Relaxed surfaces of RuNi2MoRe2O11F (Amm2)

Miller indices refer to the conventional cell with roughly a = 8.7 Å, b = 6.8 Å, c = 6.6 Å. A slab's termination, or an adsorbate's site, needn't be the most stable one. Unless it was free, the lattice is the bulk crystal's, which may come from another functional.

A (010) slab (3 F, 3 Mo, 6 Ni, 33 O, 6 Re and 3 Ru atoms, net moment 9 μB), relaxed in RPBE:
54
Lattice="6.7173 0 0 0 8.7611 0 0 0 24.4643" pbc="T T F"
O -0.001 0 7.27
O 6.714 2.906 7.514
O 6.714 5.855 7.514
F 2.032 4.381 8.638
O 4.622 4.381 8.628
Mo 6.452 4.381 8.614
Re 0.014 1.314 8.744
O 4.813 1.369 8.747
Re 0.014 7.447 8.744
O 4.813 7.392 8.747
Ru 3.366 0 8.842
O 1.911 1.366 8.757
O 1.911 7.395 8.757
Ni 3.39 2.83 8.937
Ni 3.39 5.931 8.937
O 6.7 2.958 10.01
O 6.7 5.803 10.01
O 6.716 0 10.246
O 3.357 0 10.763
O 3.345 2.89 10.95
O 3.345 5.872 10.95
Ru 6.714 0 12.232
O 1.461 1.37 12.232
Re 3.36 1.372 12.232
O 5.251 1.372 12.232
Ni 0.009 2.851 12.232
O 1.309 4.381 12.232
Mo 3.099 4.381 12.232
F 5.297 4.381 12.232
Ni 0.009 5.91 12.232
O 1.461 7.391 12.232
Re 3.36 7.39 12.232
O 5.251 7.389 12.232
O 3.345 2.89 13.514
O 3.345 5.872 13.514
O 3.357 0 13.701
O 6.716 0 14.218
O 6.7 2.958 14.455
O 6.7 5.803 14.455
Ni 3.39 2.83 15.527
Ni 3.39 5.931 15.527
Ru 3.366 0 15.622
Re 0.014 1.314 15.72
O 1.911 1.366 15.708
O 4.813 1.369 15.717
Re 0.014 7.447 15.72
O 1.911 7.395 15.708
O 4.813 7.392 15.717
F 2.032 4.381 15.827
O 4.622 4.381 15.836
Mo 6.452 4.381 15.85
O 6.714 2.906 16.951
O 6.714 5.855 16.951
O -0.001 0 17.194

A (010) slab with H added as an adsorbate (3 F, 1 H, 3 Mo, 6 Ni, 33 O, 6 Re and 3 Ru atoms, net moment 8 μB), relaxed in RPBE with the first 36 atoms held:
55
Lattice="6.7173 0 0 0 8.7611 0 0 0 24.4643" pbc="T T F"
O -0.001 0 6.02
O 6.714 2.906 6.264
O 6.714 5.855 6.264
F 2.032 4.381 7.388
O 4.622 4.381 7.378
Mo 6.452 4.381 7.364
Re 0.014 1.314 7.494
O 1.911 1.366 7.507
O 4.813 1.369 7.497
Re 0.014 7.447 7.494
O 1.911 7.395 7.507
O 4.813 7.392 7.497
Ru 3.366 0 7.592
Ni 3.39 2.83 7.687
Ni 3.39 5.931 7.687
O 6.7 2.958 8.76
O 6.7 5.803 8.76
O 6.716 0 8.996
O 3.357 0 9.513
O 3.345 2.89 9.7
O 3.345 5.872 9.7
Ru 6.714 0 10.982
O 1.461 1.37 10.982
Re 3.36 1.372 10.982
O 5.251 1.372 10.982
Ni 0.009 2.851 10.982
O 1.309 4.381 10.982
Mo 3.099 4.381 10.982
F 5.297 4.381 10.982
Ni 0.009 5.91 10.982
O 1.461 7.391 10.982
Re 3.36 7.39 10.982
O 5.251 7.389 10.982
O 3.345 2.89 12.264
O 3.345 5.872 12.264
O 3.357 0 12.451
O 6.7 0 12.97
O 6.686 2.904 13.167
O 6.685 5.858 13.168
Ni 3.382 2.818 14.279
Ni 3.385 5.943 14.279
Ru 3.348 0 14.409
Re 0.003 1.347 14.447
Re 0.004 7.413 14.447
O 1.901 1.353 14.509
O 4.806 1.351 14.547
F 2 4.381 14.528
O 4.618 4.38 14.549
Mo 6.443 4.379 14.549
O 1.901 7.408 14.509
O 4.806 7.41 14.546
O 6.704 2.921 15.674
O 6.703 5.839 15.672
O 0.073 0 16.089
H 5.962 -0.001 16.602

A (010) slab with H added as an adsorbate (3 F, 1 H, 3 Mo, 6 Ni, 33 O, 6 Re and 3 Ru atoms, net moment 8 μB), relaxed in RPBE with the first 36 atoms held:
55
Lattice="6.7173 0 0 0 8.7611 0 0 0 24.4643" pbc="T T F"
O -0.001 0 6.02
O 6.714 2.906 6.264
O 6.714 5.855 6.264
F 2.032 4.381 7.388
O 4.622 4.381 7.378
Mo 6.452 4.381 7.364
Re 0.014 1.314 7.494
O 1.911 1.366 7.507
O 4.813 1.369 7.497
Re 0.014 7.447 7.494
O 1.911 7.395 7.507
O 4.813 7.392 7.497
Ru 3.366 0 7.592
Ni 3.39 2.83 7.687
Ni 3.39 5.931 7.687
O 6.7 2.958 8.76
O 6.7 5.803 8.76
O 6.716 0 8.996
O 3.357 0 9.513
O 3.345 2.89 9.7
O 3.345 5.872 9.7
Ru 6.714 0 10.982
O 1.461 1.37 10.982
Re 3.36 1.372 10.982
O 5.251 1.372 10.982
Ni 0.009 2.851 10.982
O 1.309 4.381 10.982
Mo 3.099 4.381 10.982
F 5.297 4.381 10.982
Ni 0.009 5.91 10.982
O 1.461 7.391 10.982
Re 3.36 7.39 10.982
O 5.251 7.389 10.982
O 3.345 2.89 12.264
O 3.345 5.872 12.264
O 3.357 0 12.451
O 6.71 8.758 13.015
O 6.667 2.909 13.135
O 6.708 5.842 13.295
Ni 3.357 2.816 14.282
Ni 3.393 5.94 14.268
Ru 3.359 0.005 14.379
Mo 6.442 4.275 14.372
O 1.906 1.367 14.486
O 4.81 1.359 14.513
F 1.989 4.374 14.521
O 4.634 4.36 14.52
O 1.908 7.406 14.523
O 4.808 7.395 14.533
Re 0.013 7.492 14.527
Re 0 1.307 14.576
O 0.032 2.895 15.719
O 0.015 5.877 15.819
O 0.002 0.029 16.039
H 6.493 5.945 16.755

A (010) slab with OH added as an adsorbate (3 F, 1 H, 3 Mo, 6 Ni, 34 O, 6 Re and 3 Ru atoms, net moment 10 μB), relaxed in RPBE with the first 36 atoms held:
56
Lattice="6.7173 0 0 0 8.7611 0 0 0 24.4643" pbc="T T F"
O -0.001 0 6.02
O 6.714 2.906 6.264
O 6.714 5.855 6.264
F 2.032 4.381 7.388
O 4.622 4.381 7.378
Mo 6.452 4.381 7.364
Re 0.014 1.314 7.494
O 1.911 1.366 7.507
O 4.813 1.369 7.497
Re 0.014 7.447 7.494
O 1.911 7.395 7.507
O 4.813 7.392 7.497
Ru 3.366 0 7.592
Ni 3.39 2.83 7.687
Ni 3.39 5.931 7.687
O 6.7 2.958 8.76
O 6.7 5.803 8.76
O 6.716 0 8.996
O 3.357 0 9.513
O 3.345 2.89 9.7
O 3.345 5.872 9.7
Ru 6.714 0 10.982
O 1.461 1.37 10.982
Re 3.36 1.372 10.982
O 5.251 1.372 10.982
Ni 0.009 2.851 10.982
O 1.309 4.381 10.982
Mo 3.099 4.381 10.982
F 5.297 4.381 10.982
Ni 0.009 5.91 10.982
O 1.461 7.391 10.982
Re 3.36 7.39 10.982
O 5.251 7.389 10.982
O 3.345 2.89 12.264
O 3.345 5.872 12.264
O 3.357 0 12.451
O 0.002 8.757 12.949
O 6.699 2.951 13.201
O 6.699 5.825 13.203
Ni 3.379 2.824 14.266
Ni 3.381 5.933 14.259
Re 0.009 1.32 14.437
O 1.906 1.386 14.426
O 4.819 1.381 14.429
Re 0.01 7.443 14.437
Ru 3.361 0.007 14.539
O 1.915 7.382 14.457
O 4.809 7.387 14.456
F 2.02 4.381 14.559
O 4.618 4.38 14.572
Mo 6.446 4.378 14.627
O 6.707 2.913 15.7
O 6.706 5.85 15.699
O 0.002 0.005 15.892
O 3.355 0.147 16.46
H 3.334 8.038 16.901
